Relaxed surfaces of NdOF (Pnma)

Miller indices refer to the conventional cell with roughly a = 6.2 Å, b = 3.8 Å, c = 7.1 Å. A slab's termination, or an adsorbate's site, needn't be the most stable one. Unless it was free, the lattice is the bulk crystal's, which may come from another functional.

A (100) slab (8 F, 8 Nd and 8 O atoms), relaxed in r2SCAN+rVV10:
24
Lattice="3.8052 0 0 0 6.9678 0 0 0 27.689" pbc="T T F"
F 2.854 5.553 8.001
O 2.854 2.811 8.562
Nd 0.951 4.152 8.958
Nd 2.854 0.638 9.36
O 0.951 6.423 9.789
F 0.951 2.411 10.645
F 2.854 4.656 10.863
O 2.854 0.563 11.672
Nd 0.951 6.258 12.144
Nd 2.854 2.798 12.429
O 0.951 4.056 12.922
F 0.951 1.133 13.723
F 2.854 5.835 13.966
O 2.854 2.912 14.767
Nd 0.951 4.17 15.26
Nd 2.854 0.709 15.545
O 0.951 6.405 16.017
F 0.951 2.312 16.826
F 2.854 4.557 17.044
O 2.854 0.545 17.9
Nd 0.951 6.33 18.329
Nd 2.854 2.815 18.731
O 0.951 4.157 19.127
F 0.951 1.414 19.688

A (101) slab (12 F, 12 Nd and 12 O atoms), relaxed in r2SCAN+rVV10:
36
Lattice="3.8052 0 0 0 9.3357 0 0 0 28.0948" pbc="T T F"
F 0.951 0.419 6.779
Nd 2.854 8.812 7.913
O 0.951 4.284 8.335
F 2.854 6.525 8.265
Nd 2.854 3.295 8.881
O 0.951 8.302 9.12
O 2.854 1.055 9.556
Nd 0.951 6.088 9.853
O 2.854 4.858 10.512
Nd 0.951 0.392 10.918
F 0.951 2.802 10.906
F 2.854 7.795 11.058
F 0.951 5.838 12.351
F 2.854 1.283 12.465
Nd 2.854 3.725 12.544
O 0.951 8.621 12.989
Nd 2.854 7.358 13.425
O 0.951 3.076 13.733
O 2.854 5.194 14.362
Nd 0.951 0.912 14.67
O 2.854 8.985 15.106
Nd 0.951 4.546 15.551
F 0.951 6.988 15.63
F 2.854 2.432 15.744
F 0.951 0.476 17.037
F 2.854 5.469 17.189
Nd 2.854 7.878 17.177
O 0.951 3.412 17.583
Nd 2.854 2.182 18.242
O 0.951 7.215 18.539
O 2.854 9.304 18.975
Nd 0.951 4.975 19.214
F 0.951 1.745 19.83
O 2.854 3.986 19.76
Nd 0.951 8.794 20.181
F 2.854 7.851 21.316

A (001) slab (8 F, 8 Nd and 8 O atoms), relaxed in r2SCAN+rVV10:
24
Lattice="3.8052 0 0 0 6.2132 0 0 0 28.2696" pbc="T T F"
F 2.854 5.959 7.71
O 0.951 2.276 8.322
Nd 0.951 4.511 8.348
Nd 2.854 1.654 9.468
O 2.854 4.007 9.535
F 0.951 6.097 10.069
F 0.951 3.109 11.305
Nd 2.854 4.838 11.746
O 2.854 0.993 11.761
O 0.951 5.34 12.985
Nd 0.951 1.461 13.054
F 2.854 3.274 13.574
F 2.854 0.168 14.696
Nd 0.951 4.567 15.215
O 0.951 2.233 15.285
Nd 2.854 1.731 16.523
O 2.854 4.1 16.509
F 0.951 0.002 16.965
F 0.951 2.99 18.201
O 2.854 0.9 18.734
Nd 2.854 4.761 18.802
Nd 0.951 1.404 19.921
O 0.951 5.383 19.948
F 2.854 2.853 20.56

A (011) slab (16 F, 16 Nd and 16 O atoms), relaxed in r2SCAN+rVV10:
48
Lattice="6.2132 0 0 0 7.9392 0 0 0 28.3102" pbc="T T F"
F 2.649 0.335 7.866
F 0.458 4.304 7.866
O 5.264 1.978 8.591
O 4.056 5.948 8.591
Nd 1.301 2.032 8.753
Nd 1.805 6.002 8.753
Nd 4.661 0.005 9.563
Nd 4.659 3.975 9.563
O 2.347 3.911 9.669
O 0.759 7.88 9.669
F 3.003 1.399 10.566
F 0.104 5.368 10.566
F 0.267 2.493 11.057
F 2.84 6.462 11.057
O 5.183 0.059 11.886
O 4.137 4.029 11.886
Nd 1.311 0.181 11.974
Nd 1.795 4.151 11.974
Nd 4.5 2.01 12.993
Nd 4.82 5.979 12.993
O 2.18 2.119 13.056
O 0.926 6.089 13.056
F 6.103 3.598 13.937
F 3.217 7.568 13.937
F 0.111 0.693 14.373
F 2.996 4.663 14.373
O 4.033 2.172 15.254
Nd 1.714 2.282 15.317
O 5.287 6.142 15.254
Nd 1.393 6.252 15.317
Nd 4.418 0.141 16.337
Nd 4.902 4.11 16.337
O 2.076 0.263 16.424
O 1.03 4.233 16.424
F 5.946 1.799 17.253
F 3.374 5.768 17.253
F 3.211 2.893 17.744
F 6.109 6.862 17.744
O 3.866 0.381 18.641
O 5.454 4.35 18.641
Nd 1.554 0.317 18.747
Nd 1.552 4.286 18.747
Nd 4.912 2.259 19.557
Nd 4.408 6.229 19.557
O 0.949 2.313 19.719
O 2.157 6.283 19.719
F 3.564 3.957 20.444
F 5.756 7.926 20.444
